Relaxed surfaces of Sc5Ta2B12 (Immm)

Miller indices refer to the conventional cell with roughly a = 3.1 Å, b = 3.4 Å, c = 36.8 Å. A slab's termination, or an adsorbate's site, needn't be the most stable one. Unless it was free, the lattice is the bulk crystal's, which may come from another functional.

A (001) slab (24 B, 10 Sc and 4 Ta atoms, net moment 0.7 μB), relaxed in r2SCAN:
38
Lattice="3.1126 0 0 0 3.4322 0 0 0 49.3257" pbc="T T F"
Sc 0 1.716 7.49
B 1.556 0 8.362
B 0 0 9.226
Ta 1.556 1.716 10.11
B 0 0 11.023
B 1.556 0 11.919
Sc 0 1.716 12.795
B 1.556 0 13.731
B 0 0 14.626
Sc 1.556 1.716 15.537
B 0 0 16.444
B 1.556 0 17.341
Sc 0 1.716 18.273
B 1.556 0 19.154
B 0 0 20.052
Ta 1.556 1.716 20.96
B 0 0 21.842
B 1.556 0 22.723
Sc 0 1.716 23.619
Sc 1.556 0 25.706
B 0 1.716 26.603
B 1.556 1.716 27.484
Ta 0 0 28.366
B 1.556 1.716 29.274
B 0 1.716 30.172
Sc 1.556 0 31.053
B 0 1.716 31.985
B 1.556 1.716 32.882
Sc 0 0 33.788
B 1.556 1.716 34.7
B 0 1.716 35.595
Sc 1.556 0 36.531
B 0 1.716 37.407
B 1.556 1.716 38.302
Ta 0 0 39.216
B 1.556 1.716 40.1
B 0 1.716 40.964
Sc 1.556 0 41.835
